Relaxed point defects in LaAsTe (Pnma)

Each is one defect in a periodic cell, named by the atoms that it adds and removes. Nearby atoms may have rearranged, and its site needn't be the most stable one. Unless it was free, the lattice is the bulk crystal's, which may come from another functional.

One La vacancy (As16La15Te16, charge -3), loosely relaxed in r2SCAN:
47
Lattice="-7.9416 -8.3955 0 7.9416 -8.3955 0 -7.9416 0 10.4075" pbc="T T T"
As -3.221 -11.54 0.403
As -3.25 -7.358 0.414
As 4.694 -7.361 0.398
As -3.242 -3.179 0.397
Te -0.785 -13.678 1.566
La 1.789 -11.721 1.604
La -6.142 -11.407 1.608
Te -0.676 -9.481 1.581
La 1.8 -7.352 1.606
Te -0.674 -5.237 1.575
Te -0.792 -1.052 1.584
La -2.228 -7.339 3.542
La -2.146 -15.729 3.558
Te -4.723 -13.628 3.618
La -2.199 -11.55 3.587
Te 3.226 -9.463 3.612
Te -4.678 -9.416 3.633
Te -4.686 -5.276 3.64
La -2.201 -3.162 3.587
As -7.229 -11.496 4.803
As 0.712 -11.55 4.806
As -7.249 -7.314 4.772
As 0.694 -7.331 4.778
As -0.684 -9.471 5.583
As -8.627 -9.445 5.62
As -8.628 -5.269 5.637
As -0.683 -5.261 5.586
Te -11.202 -7.351 6.745
Te -3.271 -11.557 6.787
La -5.743 -9.446 6.801
Te -3.246 -7.353 6.783
La -5.74 -5.252 6.806
Te -3.254 -3.15 6.783
La -5.764 -1.031 6.849
La -5.768 -13.666 6.85
Te -7.255 -15.742 8.813
Te -7.227 -11.531 8.825
La -9.743 -9.418 8.8
La -1.775 -9.44 8.795
Te -7.201 -7.337 8.828
La -9.74 -5.255 8.804
La -1.768 -5.24 8.795
Te -7.239 -3.147 8.819
As -4.664 -9.47 10.021
As -12.562 -9.412 10.03
As -12.571 -5.27 10.022
As -4.647 -5.208 10.014

One La vacancy (As16La15Te16, charge -2, atomic moments summing to 0.6 μB), loosely relaxed in r2SCAN:
47
Lattice="-7.9416 -8.3955 0 7.9416 -8.3955 0 -7.9416 0 10.4075" pbc="T T T"
As -3.208 -11.552 0.388
As -3.242 -7.353 0.405
As 4.686 -7.353 0.392
As -3.225 -3.142 0.384
Te -0.827 -1.076 1.547
Te -0.832 -13.669 1.552
La 1.779 -11.715 1.605
La -6.143 -11.41 1.611
Te -0.697 -9.479 1.577
La 1.791 -7.364 1.605
Te -0.693 -5.239 1.584
La -2.172 -15.747 3.564
Te -4.732 -13.628 3.613
La -2.213 -11.522 3.604
Te 3.205 -9.467 3.614
Te -4.694 -9.411 3.635
La -2.231 -7.354 3.552
Te -4.702 -5.289 3.637
La -2.219 -3.162 3.606
As 0.715 -11.552 4.812
As -7.238 -11.502 4.804
As -7.256 -7.326 4.778
As 0.695 -7.328 4.786
As -0.677 -9.47 5.591
As -8.637 -9.447 5.626
As -8.633 -5.268 5.616
As -0.692 -5.256 5.583
Te -11.191 -7.352 6.742
La -5.755 -13.665 6.831
Te -3.256 -11.557 6.797
La -5.736 -9.451 6.797
Te -3.228 -7.353 6.77
La -5.733 -5.258 6.802
Te -3.242 -3.149 6.794
La -5.75 -1.031 6.838
Te -7.197 -15.735 8.825
Te -7.205 -11.543 8.831
La -9.729 -9.404 8.802
La -1.77 -9.424 8.781
Te -7.177 -7.339 8.835
La -9.731 -5.262 8.8
La -1.76 -5.244 8.787
Te -7.22 -3.132 8.819
As -4.666 -9.462 10.013
As -4.65 -5.215 10.019
As -12.558 -9.406 10.06
As -12.565 -5.278 10.055

One As vacancy (As15La16Te16, charge -1), loosely relaxed in r2SCAN:
47
Lattice="-7.9416 -8.3955 0 7.9416 -8.3955 0 -7.9416 0 10.4075" pbc="T T T"
As -3.269 -11.57 0.412
As -3.223 -7.364 0.353
As 4.683 -7.358 0.434
As -3.26 -3.146 0.413
La -6.092 -7.357 1.511
Te -0.735 -5.263 1.546
Te -0.698 -13.695 1.607
La -6.153 -11.572 1.644
La 1.781 -11.552 1.643
Te -0.727 -9.459 1.554
La 1.785 -7.351 1.607
Te -0.695 -1.031 1.616
Te -4.639 -13.684 3.628
La -2.198 -11.537 3.635
Te -4.734 -9.391 3.618
Te 3.306 -9.404 3.618
La -2.197 -7.343 3.583
Te -4.737 -5.302 3.626
La -2.198 -3.166 3.632
La -2.06 -15.742 3.732
As -7.28 -11.597 4.812
As 0.658 -11.484 4.819
As 0.688 -7.338 4.796
As -8.553 -9.617 5.555
As -0.694 -9.392 5.611
As -0.688 -5.306 5.612
As -8.539 -5.085 5.559
La -5.752 -13.654 6.812
Te -3.351 -11.504 6.785
La -5.822 -9.504 6.792
Te -11.2 -7.353 6.782
Te -3.353 -7.351 6.78
La -5.821 -5.2 6.8
Te -3.362 -3.201 6.794
La -5.758 -1.044 6.814
La -9.714 -9.488 8.692
La -9.716 -5.193 8.695
Te -7.232 -15.727 8.825
La -1.81 -9.428 8.786
Te -7.248 -7.341 8.759
La -1.806 -5.249 8.782
Te -7.218 -11.57 8.868
Te -7.23 -3.097 8.868
As -4.63 -13.618 9.992
As -12.583 -9.456 9.99
As -4.667 -9.429 10.023
As -4.663 -5.242 10.015

One Te vacancy (As16La16Te15, charge +2), loosely relaxed in r2SCAN:
47
Lattice="-7.9416 -8.3955 0 7.9416 -8.3955 0 -7.9416 0 10.4075" pbc="T T T"
As -3.331 -11.606 0.371
As 4.614 -11.492 0.368
As -3.31 -7.356 0.384
As 4.712 -7.349 0.425
Te -0.724 -9.406 1.493
Te -0.726 -5.315 1.478
Te -0.726 -13.654 1.581
La 1.751 -11.545 1.617
La -6.18 -7.357 1.643
La 1.756 -3.178 1.602
Te -0.733 -1.063 1.583
La 1.846 -7.353 1.724
La -2.173 -15.732 3.611
La -2.177 -11.535 3.561
Te -4.691 -9.456 3.604
Te 3.27 -9.461 3.649
La -2.199 -7.341 3.579
Te -4.68 -5.233 3.605
La -2.173 -3.161 3.561
Te -4.689 -13.618 3.655
As -7.238 -11.534 4.808
As 0.701 -11.522 4.817
As 0.706 -7.327 4.81
As -7.23 -7.334 4.884
As -0.695 -9.447 5.598
As -0.691 -5.271 5.596
As -8.621 -9.451 5.654
As -8.634 -5.273 5.661
La -5.759 -13.641 6.825
Te -3.227 -11.533 6.751
La -5.683 -9.504 6.751
Te -11.167 -7.347 6.802
Te -3.27 -7.343 6.782
La -5.68 -5.188 6.761
Te -3.231 -3.152 6.76
La -5.766 -1.051 6.825
Te -7.193 -15.727 8.843
Te -7.228 -11.468 8.818
La -9.823 -9.49 8.791
La -1.76 -9.411 8.792
La -1.756 -5.25 8.791
La -9.827 -5.171 8.788
Te -7.241 -3.191 8.816
As -4.722 -13.609 9.999
As -12.66 -9.441 9.997
As -4.677 -9.341 9.983
As -4.666 -5.316 9.977

One interstitial La atom (As16La17Te16, charge +3), relaxed in r2SCAN:
49
Lattice="-7.9416 -8.3955 0 7.9416 -8.3955 0 -7.9416 0 10.4075" pbc="T T T"
As -3.426 -11.971 0.238
As -3.337 -6.933 0.241
As 4.715 -7.447 0.402
As -3.201 -3.07 0.407
La -3.398 -9.465 1.347
Te -0.733 -13.617 1.602
La -6.267 -7.243 1.635
Te -0.765 -5.299 1.586
La 1.659 -3.275 1.628
Te -0.705 -1.056 1.589
La 1.867 -11.559 1.673
Te -0.472 -9.462 1.714
La 1.86 -7.354 1.673
La -2.164 -15.748 3.612
Te 3.345 -9.44 3.594
La -2.164 -3.136 3.615
Te -4.672 -13.629 3.659
Te -4.669 -5.251 3.664
La -2.115 -11.656 3.783
La -2.121 -7.24 3.782
Te -4.894 -9.431 3.88
As 0.731 -11.543 4.826
As 0.731 -7.308 4.827
As -7.225 -11.537 4.855
As -7.212 -7.328 4.852
As -8.61 -9.461 5.619
As -0.677 -9.458 5.642
As -8.581 -5.253 5.655
As -0.653 -5.269 5.664
La -5.697 -1.05 6.629
La -5.694 -13.596 6.833
Te -3.243 -11.491 6.809
Te -3.236 -7.392 6.821
Te -11.153 -7.305 6.772
La -5.69 -5.285 6.826
Te -3.202 -3.189 6.785
La -5.78 -9.439 6.994
La -9.694 -9.422 8.634
La -9.667 -5.138 8.743
Te -7.1 -15.769 8.813
La -1.734 -9.431 8.791
La -1.742 -5.307 8.788
Te -7.095 -3.092 8.825
Te -7.27 -11.547 8.894
Te -7.278 -7.317 8.886
As -13.194 -9.4 9.636
As -4.719 -5.507 9.947
As -4.688 -13.411 9.97
As -4.613 -9.449 10.045

One interstitial La atom (As16La17Te16, charge +2, atomic moments summing to 0.6 μB), relaxed in r2SCAN:
49
Lattice="-7.9416 -8.3955 0 7.9416 -8.3955 0 -7.9416 0 10.4075" pbc="T T T"
As -3.375 -12.044 0.325
As -3.323 -6.872 0.318
As 4.721 -7.457 0.404
As -3.2 -3.057 0.412
La -3.369 -9.471 1.287
Te -0.694 -13.629 1.617
La -6.247 -7.262 1.593
Te -0.717 -5.279 1.605
La 1.686 -3.252 1.596
Te -0.696 -1.056 1.584
La 1.87 -11.558 1.679
Te -0.447 -9.461 1.728
La 1.866 -7.353 1.676
La -2.167 -15.75 3.607
Te 3.337 -9.441 3.618
La -2.162 -3.134 3.615
Te -4.689 -13.632 3.672
Te -4.673 -5.251 3.672
La -2.126 -11.65 3.763
Te -4.872 -9.426 3.842
La -2.125 -7.244 3.76
As -7.223 -11.529 4.844
As 0.71 -11.547 4.831
As -7.222 -7.329 4.841
As 0.725 -7.301 4.826
As -8.614 -9.458 5.616
As -0.698 -9.46 5.635
As -8.604 -5.264 5.648
As -0.656 -5.26 5.65
La -5.741 -1.044 6.675
La -5.72 -13.603 6.849
Te -3.257 -11.499 6.807
Te -3.25 -7.389 6.81
Te -11.17 -7.304 6.768
La -5.717 -5.278 6.838
Te -3.226 -3.192 6.779
La -5.783 -9.439 6.972
La -9.732 -9.424 8.634
Te -7.169 -15.736 8.797
La -1.727 -9.433 8.783
La -1.743 -5.306 8.781
La -9.676 -5.151 8.757
Te -7.149 -3.119 8.816
Te -7.28 -11.529 8.888
Te -7.285 -7.336 8.885
As -13.037 -9.4 9.605
As -4.68 -13.403 9.987
As -4.611 -9.451 10.044
As -4.701 -5.513 9.965

One interstitial As atom (As17La16Te16, charge +1), relaxed in r2SCAN:
49
Lattice="-7.9416 -8.3955 0 7.9416 -8.3955 0 -7.9416 0 10.4075" pbc="T T T"
As 4.578 -7.833 0.223
As -3.281 -7.317 0.344
As -3.277 -3.306 0.338
As -3.227 -11.099 0.469
As 3.844 -4.938 0.593
Te -0.663 -9.428 1.511
Te -0.675 -5.263 1.51
Te -0.789 -1.055 1.532
Te -0.713 -13.689 1.559
La 1.752 -11.601 1.592
La -6.193 -7.355 1.596
La 1.789 -7.37 1.617
La -6.237 -11.467 1.668
La -2.221 -11.527 3.535
La -2.147 -7.356 3.491
Te -4.642 -5.275 3.532
La -2.248 -15.749 3.556
Te 3.242 -9.483 3.587
Te -4.701 -9.402 3.622
La -2.196 -3.179 3.557
Te -4.818 -13.648 3.756
As 0.634 -11.572 4.727
As -7.316 -7.388 4.73
As -7.272 -11.541 4.801
As 0.697 -7.338 4.784
As -0.722 -9.487 5.531
As -8.71 -5.298 5.531
As -8.664 -9.476 5.571
As -0.723 -5.293 5.574
Te -3.123 -7.439 6.65
La -5.793 -5.318 6.567
Te -3.274 -11.619 6.692
La -5.744 -9.517 6.746
Te -11.226 -7.378 6.716
Te -3.283 -3.236 6.782
La -5.775 -1.1 6.758
La -5.8 -13.685 6.854
La -1.716 -9.599 8.678
La -9.772 -9.448 8.701
Te -7.303 -7.397 8.724
La -9.729 -5.265 8.717
Te -7.259 -15.805 8.797
La -9.661 -13.664 8.806
Te -7.292 -11.561 8.797
Te -7.127 -3.263 8.789
As -4.713 -6.325 9.216
As -4.693 -9.784 9.872
As -4.681 -13.689 9.967
As -12.666 -9.283 9.977

One interstitial As atom (As17La16Te16, charge +3), loosely relaxed in r2SCAN:
49
Lattice="-7.9416 -8.3955 0 7.9416 -8.3955 0 -7.9416 0 10.4075" pbc="T T T"
As -3.259 -7.358 0.35
As -3.261 -11.567 0.375
As 4.711 -7.374 0.364
As -3.244 -3.152 0.362
La -6.16 -7.434 1.391
Te -0.698 -13.73 1.549
La 1.763 -11.582 1.538
Te -0.668 -9.456 1.525
Te -0.712 -5.293 1.513
Te -0.882 -1.144 1.488
La 1.807 -7.377 1.56
La 1.791 -3.221 1.554
La -2.124 -11.553 3.47
Te -4.542 -9.491 3.522
La -2.158 -7.36 3.512
La -2.261 -3.29 3.512
La -2.281 -15.697 3.586
Te -4.681 -13.639 3.591
Te 3.271 -9.498 3.585
Te -4.891 -5.384 3.601
As -7.308 -8.834 3.951
As -7.29 -11.783 4.787
As 0.722 -11.395 4.81
As 0.713 -7.371 4.755
As -7.077 -6.69 4.998
As -8.758 -9.913 5.646
As -0.69 -9.397 5.552
As -0.717 -5.418 5.568
As -8.718 -4.906 5.626
Te -3.184 -11.58 6.699
Te -11.097 -7.381 6.744
Te -3.271 -7.326 6.717
La -5.7 -13.699 6.786
La -5.693 -9.492 6.803
Te -3.139 -3.112 6.758
La -5.705 -1.017 6.789
La -5.636 -5.086 6.996
La -1.789 -9.42 8.677
Te -7.174 -7.344 8.717
Te -7.205 -15.748 8.75
La -9.66 -13.651 8.778
Te -7.166 -11.558 8.775
La -9.661 -9.435 8.829
La -9.685 -5.231 8.778
Te -7.219 -3.059 8.852
As -12.583 -9.477 9.941
As -12.579 -5.272 9.948
As -4.636 -9.456 9.962
As -4.611 -5.241 10.006

One interstitial As atom (As17La16Te16, charge -1), loosely relaxed in r2SCAN:
49
Lattice="-7.9416 -8.3955 0 7.9416 -8.3955 0 -7.9416 0 10.4075" pbc="T T T"
As -3.282 -11.917 0.262
As 4.623 -11.475 0.419
As 4.678 -7.429 0.399
As -3.163 -6.822 0.574
As -4.073 -8.997 0.85
La -6.11 -11.457 1.534
Te -0.787 -13.617 1.605
Te -0.596 -5.149 1.608
Te -0.709 -1.006 1.592
La 1.753 -11.513 1.688
Te -0.614 -9.424 1.665
La 1.784 -7.323 1.656
La -6.229 -7.21 1.777
La -2.211 -15.71 3.624
Te -4.718 -13.596 3.644
La -2.263 -11.479 3.589
Te 3.291 -9.421 3.634
La -2.202 -7.288 3.601
La -2.137 -3.114 3.567
Te -4.689 -5.166 3.723
Te -4.867 -9.415 3.899
As 0.602 -11.559 4.808
As 0.639 -7.332 4.814
As -7.248 -11.471 4.854
As -7.3 -7.305 4.884
As -0.755 -9.452 5.605
As -8.707 -5.247 5.628
As -0.736 -5.238 5.606
As -8.692 -9.451 5.66
Te -3.142 -3.214 6.711
La -5.808 -1.132 6.718
La -5.812 -13.651 6.839
Te -3.356 -11.529 6.767
Te -11.27 -7.405 6.839
Te -3.299 -7.383 6.775
La -5.799 -5.264 6.858
La -5.86 -9.444 6.971
La -1.734 -5.355 8.743
La -9.843 -5.221 8.748
Te -7.485 -3.213 8.714
La -1.816 -9.453 8.777
Te -7.142 -15.826 8.874
Te -7.292 -11.557 8.9
Te -7.338 -7.312 8.879
La -9.804 -9.476 8.975
As -12.645 -10.341 9.425
As -4.657 -5.473 9.944
As -4.76 -13.463 10.075
As -4.706 -9.441 10.052

One interstitial As atom (As17La16Te16, charge -3), loosely relaxed in r2SCAN:
49
Lattice="-7.9416 -8.3955 0 7.9416 -8.3955 0 -7.9416 0 10.4075" pbc="T T T"
As -3.457 -11.821 0.216
As 4.742 -11.46 0.35
As 4.741 -7.416 0.321
As -3.437 -7.036 0.264
As -2.71 -9.471 1.113
La -6.103 -7.339 1.526
Te -0.654 -13.619 1.559
La -6.108 -11.573 1.556
La 1.936 -11.582 1.604
La 1.971 -7.285 1.606
Te -0.619 -5.25 1.562
Te -0.655 -1.046 1.55
Te -0.118 -9.423 2.078
La -2.21 -7.382 3.443
La -2.202 -11.441 3.491
La -2.104 -15.709 3.57
Te 3.422 -9.428 3.627
La -2.111 -3.163 3.551
Te -4.644 -13.596 3.65
Te -4.667 -5.254 3.651
Te -4.92 -9.421 3.771
As 0.593 -11.57 4.803
As -7.202 -11.499 4.813
As -7.197 -7.401 4.81
As 0.61 -7.264 4.799
As -8.602 -9.467 5.582
As -0.743 -9.438 5.585
As -8.629 -5.282 5.612
As -0.708 -5.239 5.596
Te -3.269 -11.519 6.705
Te -3.262 -7.399 6.694
Te -11.284 -7.331 6.709
Te -3.337 -3.188 6.701
La -5.801 -5.332 6.841
La -5.804 -1.057 6.757
La -5.799 -13.565 6.854
La -5.813 -9.45 6.933
La -1.754 -9.454 8.734
La -9.91 -9.437 8.725
La -1.813 -5.265 8.739
Te -7.233 -15.718 8.78
La -9.766 -5.234 8.766
Te -7.254 -3.182 8.773
Te -7.397 -11.474 8.863
Te -7.403 -7.414 8.865
As -4.61 -13.334 9.937
As -4.628 -5.585 9.878
As -12.656 -9.561 10.014
As -4.546 -9.456 10.006

One interstitial As atom (As17La16Te16, charge +2, atomic moments summing to 0.6 μB), loosely relaxed in r2SCAN:
49
Lattice="-7.9416 -8.3955 0 7.9416 -8.3955 0 -7.9416 0 10.4075" pbc="T T T"
As -3.251 -3.168 0.344
As -3.227 -11.573 0.384
As -3.262 -7.368 0.35
As 4.713 -7.391 0.367
La -6.168 -7.481 1.406
Te -0.902 -1.181 1.434
La 1.763 -11.593 1.527
Te -0.659 -9.471 1.523
Te -0.717 -5.318 1.501
Te -0.685 -13.747 1.554
La 1.807 -7.391 1.566
La 1.786 -3.22 1.565
La -2.278 -15.766 3.546
La -2.119 -11.564 3.486
Te -4.529 -9.514 3.497
La -2.167 -7.388 3.514
La -2.255 -3.292 3.492
Te -4.673 -13.659 3.59
Te 3.249 -9.517 3.581
Te -4.884 -5.385 3.606
As -7.423 -8.591 4.007
As 0.725 -7.373 4.748
As -7.303 -11.77 4.754
As 0.752 -11.391 4.818
As -6.946 -6.613 5.157
As -0.669 -9.402 5.549
As -8.795 -9.904 5.596
As -0.706 -5.397 5.561
As -8.667 -4.915 5.628
Te -3.241 -11.564 6.698
La -5.733 -9.475 6.698
Te -11.105 -7.381 6.725
Te -3.272 -7.32 6.723
La -5.711 -13.697 6.782
Te -3.12 -3.117 6.76
La -5.703 -1.013 6.797
La -5.599 -5.048 7.101
La -1.818 -9.424 8.666
Te -7.176 -7.35 8.729
Te -7.217 -15.757 8.753
La -9.648 -13.661 8.784
Te -7.159 -11.545 8.764
La -9.653 -9.426 8.815
La -9.701 -5.233 8.754
Te -7.252 -3.045 8.864
As -12.564 -9.49 9.943
As -12.59 -5.296 9.945
As -4.656 -9.464 9.951
As -4.583 -5.244 10.046

One interstitial As atom (As17La16Te16, charge -2, atomic moments summing to 0.6 μB), loosely relaxed in r2SCAN:
49
Lattice="-7.9416 -8.3955 0 7.9416 -8.3955 0 -7.9416 0 10.4075" pbc="T T T"
As -3.435 -11.764 0.242
As 4.743 -11.466 0.346
As 4.732 -7.411 0.325
As -3.406 -7.081 0.273
As -2.728 -9.454 1.21
La -6.129 -7.324 1.543
Te -0.67 -13.62 1.553
La 1.924 -11.597 1.577
La 1.948 -7.281 1.578
Te -0.663 -5.263 1.557
La 1.798 -3.199 1.567
Te -0.667 -1.048 1.56
Te -0.181 -9.432 1.931
La -2.201 -11.462 3.527
La -2.203 -7.375 3.498
La -2.119 -15.696 3.568
Te -4.655 -13.606 3.65
Te 3.375 -9.428 3.604
Te -4.67 -5.252 3.642
La -2.132 -3.174 3.554
Te -4.931 -9.421 3.749
As 0.632 -11.572 4.811
As -7.215 -11.512 4.803
As -7.196 -7.393 4.804
As 0.649 -7.281 4.815
As -8.614 -9.471 5.569
As -0.736 -9.448 5.598
As -8.63 -5.261 5.61
As -0.706 -5.262 5.607
Te -3.263 -11.517 6.713
Te -3.261 -7.397 6.708
Te -11.256 -7.334 6.718
Te -3.31 -3.184 6.713
La -5.783 -5.318 6.836
La -5.78 -1.064 6.755
La -5.781 -13.566 6.853
La -5.812 -9.458 6.925
La -1.744 -9.443 8.739
La -1.8 -5.262 8.743
La -9.744 -5.22 8.745
Te -7.202 -15.72 8.79
La -9.886 -9.434 8.756
Te -7.391 -7.395 8.837
Te -7.221 -3.173 8.79
Te -7.385 -11.482 8.852
As -4.599 -13.349 9.928
As -4.621 -5.556 9.884
As -12.706 -9.552 9.986
As -4.549 -9.452 9.993

One interstitial Te atom (As16La16Te17, charge +2), relaxed in r2SCAN:
49
Lattice="-7.9416 -8.3955 0 7.9416 -8.3955 0 -7.9416 0 10.4075" pbc="T T T"
As 4.577 -7.541 0.421
As -3.375 -3.328 0.401
As -3.414 -11.698 0.491
As -3.419 -7.501 0.472
Te -0.939 -1.236 1.43
Te -0.808 -13.809 1.633
La 1.684 -11.72 1.632
La -6.313 -7.551 1.635
Te -0.826 -5.485 1.624
Te -0.761 -9.636 1.655
La 1.719 -7.523 1.675
La 1.662 -3.37 1.65
La -2.381 -3.369 3.488
La -2.269 -15.899 3.58
La -2.296 -11.702 3.612
Te -4.793 -9.621 3.648
La -2.324 -7.6 3.557
Te -4.736 -13.86 3.698
Te 3.143 -9.587 3.703
Te -4.829 -5.444 3.67
As -8.215 -9.87 4.596
As -7.142 -12.015 4.75
As 0.738 -7.704 4.819
As 0.628 -11.59 4.863
As -7.406 -7.026 4.943
As -0.761 -9.623 5.629
Te -0.847 -5.569 5.636
As -8.728 -5.098 5.733
As -8.728 -8.485 6.411
Te -3.367 -11.708 6.82
La -5.772 -9.636 6.825
Te -3.379 -7.467 6.814
Te -3.227 -3.218 6.819
La -5.787 -13.815 6.941
Te -11.337 -7.506 6.886
La -5.766 -5.274 6.941
La -5.834 -1.239 6.942
Te -7.33 -11.657 8.821
La -1.891 -9.582 8.754
Te -7.328 -15.873 8.879
La -9.778 -5.372 8.88
La -1.902 -5.372 8.928
Te -7.333 -3.266 8.92
La -9.822 -9.56 9.043
Te -7.155 -7.436 8.964
As -4.769 -9.603 10.033
As -12.745 -9.604 10.086
As -12.711 -5.419 10.057
As -4.79 -5.406 10.079

One interstitial Te atom (As16La16Te17, charge +4), loosely relaxed in r2SCAN:
49
Lattice="-7.9416 -8.3955 0 7.9416 -8.3955 0 -7.9416 0 10.4075" pbc="T T T"
As 4.654 -11.475 0.44
As 4.809 -7.581 0.485
As -2.981 -11.838 0.588
As -3.219 -6.948 0.571
Te -0.75 -5.225 1.597
Te -0.777 -0.946 1.599
Te -0.878 -13.537 1.657
La -6.221 -11.514 1.713
La 1.712 -11.476 1.677
Te -0.833 -9.436 1.665
La 1.682 -7.399 1.714
La -6.263 -7.175 1.706
La -2.208 -3.103 3.522
La -2.292 -15.697 3.689
Te -4.78 -13.601 3.67
Te -4.79 -9.356 3.652
Te 3.193 -9.43 3.708
La -2.253 -7.274 3.682
Te -4.755 -5.15 3.699
La -2.278 -11.459 3.781
As -7.264 -11.495 4.823
As 0.672 -7.284 4.846
As -7.352 -7.24 4.844
As 0.655 -11.453 4.858
As -8.712 -9.487 5.639
As -0.696 -5.199 5.608
As -0.717 -9.388 5.657
As -8.708 -5.206 5.653
La -5.85 -5.263 6.734
Te -3.316 -11.498 6.842
Te -3.318 -7.258 6.834
Te -3.021 -2.998 6.789
La -5.797 -0.97 6.825
La -5.762 -13.602 6.861
La -5.788 -9.405 6.852
Te -11.208 -7.34 6.856
La -9.614 -13.673 8.778
La -1.832 -9.392 8.751
La -9.791 -5.209 8.797
Te -7.229 -15.69 8.867
Te -7.224 -11.493 8.891
La -9.565 -9.3 8.907
Te -7.159 -7.231 8.896
Te -7.38 -3.132 8.862
As -4.664 -3.412 8.959
As -4.704 -13.466 10.091
As -4.675 -9.456 10.08
Te -12.517 -9.129 10.165
As -4.512 -5.445 10.392

One interstitial Te atom (As16La16Te17, charge -2), loosely relaxed in r2SCAN:
49
Lattice="-7.9416 -8.3955 0 7.9416 -8.3955 0 -7.9416 0 10.4075" pbc="T T T"
As -3.336 -12.028 0.249
As 4.565 -11.443 0.39
As 4.688 -7.397 0.38
As -3.306 -6.636 0.575
Te -3.872 -9.206 1.095
Te -0.753 -13.602 1.597
La -6.105 -11.501 1.577
La 1.793 -11.493 1.648
La 1.843 -7.317 1.629
Te -0.532 -5.179 1.646
Te -0.658 -1.007 1.581
Te -0.529 -9.396 1.661
La -6.193 -7.188 1.741
La -2.281 -11.428 3.546
La -2.125 -3.113 3.545
La -2.186 -15.699 3.601
Te 3.319 -9.408 3.634
La -2.197 -7.245 3.58
Te -4.677 -13.595 3.655
Te -4.697 -5.147 3.746
Te -4.98 -9.4 4.036
As 0.576 -11.552 4.785
As 0.639 -7.302 4.794
As -7.238 -11.453 4.882
As -7.301 -7.311 4.884
As -0.761 -9.44 5.585
As -0.719 -5.261 5.608
As -8.714 -5.232 5.612
As -8.69 -9.449 5.661
Te -3.305 -7.403 6.742
Te -3.204 -3.223 6.695
La -5.812 -1.106 6.689
La -5.808 -13.643 6.844
Te -3.36 -11.517 6.756
Te -11.275 -7.394 6.829
La -5.831 -5.3 6.84
La -5.877 -9.421 7.065
La -1.742 -5.385 8.717
Te -7.462 -3.228 8.674
La -1.819 -9.463 8.787
La -9.877 -5.204 8.786
Te -7.139 -15.845 8.868
Te -7.367 -11.561 8.885
La -9.836 -9.493 8.916
Te -7.438 -7.312 8.885
As -12.717 -10.415 9.476
As -4.653 -5.574 9.892
As -4.776 -13.417 10.036
As -4.608 -9.405 10.06

One interstitial Te atom (As16La16Te17, charge -4), relaxed in r2SCAN:
49
Lattice="-7.9416 -8.3955 0 7.9416 -8.3955 0 -7.9416 0 10.4075" pbc="T T T"
As -3.497 -11.064 0.243
As 4.502 -7.584 0.265
As -3.228 -7.179 0.386
As -3.215 -3.166 0.366
Te -1.001 -12.244 1.285
Te -0.88 -14.864 1.375
La -6.021 -11.561 1.551
La 1.888 -7.263 1.586
Te -0.664 -5.196 1.595
Te -0.626 -1.206 1.607
La 1.922 -11.408 1.655
Te -0.585 -9.192 1.665
La -5.981 -7.411 1.704
Te -4.555 -13.588 3.649
La -2.159 -7.256 3.619
La -2.151 -3.127 3.634
Te -4.626 -9.419 3.698
Te 3.311 -9.384 3.682
Te -4.658 -5.194 3.662
La -2.165 -11.35 3.94
La -2.157 -15.819 3.967
As -7.233 -11.608 4.79
As 0.704 -7.217 4.81
As 0.65 -11.412 4.896
As -7.323 -7.507 4.901
As -0.699 -5.218 5.629
As -8.449 -5.089 5.597
As -8.539 -9.572 5.652
As -0.609 -9.23 5.677
La -5.76 -13.617 6.818
La -5.763 -9.429 6.83
Te -3.279 -7.319 6.764
Te -3.297 -3.141 6.778
La -5.746 -1.01 6.833
Te -3.342 -11.514 6.928
Te -11.262 -7.303 6.93
La -5.775 -5.259 6.861
Te -7.276 -15.677 8.714
Te -7.245 -11.538 8.728
La -9.751 -9.426 8.833
La -1.779 -9.396 8.784
La -9.664 -5.194 8.761
La -1.852 -5.221 8.847
Te -7.293 -7.359 8.855
Te -7.221 -3.075 8.86
As -4.716 -9.651 9.909
As -12.672 -9.108 9.941
As -4.656 -13.583 10.027
As -4.517 -5.446 10.017

One interstitial Te atom (As16La16Te17, charge +1, atomic moments summing to 0.6 μB), relaxed in r2SCAN:
49
Lattice="-7.9416 -8.3955 0 7.9416 -8.3955 0 -7.9416 0 10.4075" pbc="T T T"
As 4.587 -7.537 0.43
As -3.395 -3.318 0.396
As -3.398 -11.691 0.49
As -3.425 -7.489 0.477
Te -0.962 -1.224 1.399
Te -0.811 -13.826 1.643
La 1.68 -11.722 1.643
Te -0.756 -9.634 1.647
Te -0.816 -5.479 1.616
La -6.309 -7.559 1.665
La 1.73 -7.514 1.677
La 1.68 -3.365 1.651
La -2.39 -3.369 3.463
La -2.272 -11.713 3.622
Te -4.738 -9.632 3.641
La -2.316 -7.599 3.556
La -2.234 -15.918 3.669
Te -4.698 -13.871 3.687
Te 3.135 -9.588 3.706
Te -4.823 -5.435 3.674
As -8.191 -9.945 4.487
As -7.082 -12.027 4.73
As 0.725 -7.701 4.819
As 0.636 -11.609 4.882
As -7.358 -7.07 4.986
As -0.764 -9.627 5.63
Te -0.844 -5.552 5.626
As -8.715 -5.142 5.745
As -8.696 -8.621 6.344
Te -3.385 -11.694 6.819
La -5.83 -9.581 6.802
Te -3.379 -7.466 6.804
Te -3.23 -3.203 6.815
Te -11.407 -7.467 6.927
La -5.806 -13.806 6.955
La -5.771 -5.277 6.953
La -5.838 -1.207 6.956
La -1.915 -9.573 8.741
Te -7.339 -11.645 8.836
Te -7.353 -15.865 8.898
La -9.811 -5.362 8.868
La -1.908 -5.362 8.92
Te -7.348 -3.253 8.923
La -9.824 -9.527 9.01
Te -7.183 -7.418 8.981
As -4.783 -9.587 10.034
As -12.734 -9.598 10.094
As -12.735 -5.408 10.07
As -4.783 -5.397 10.083
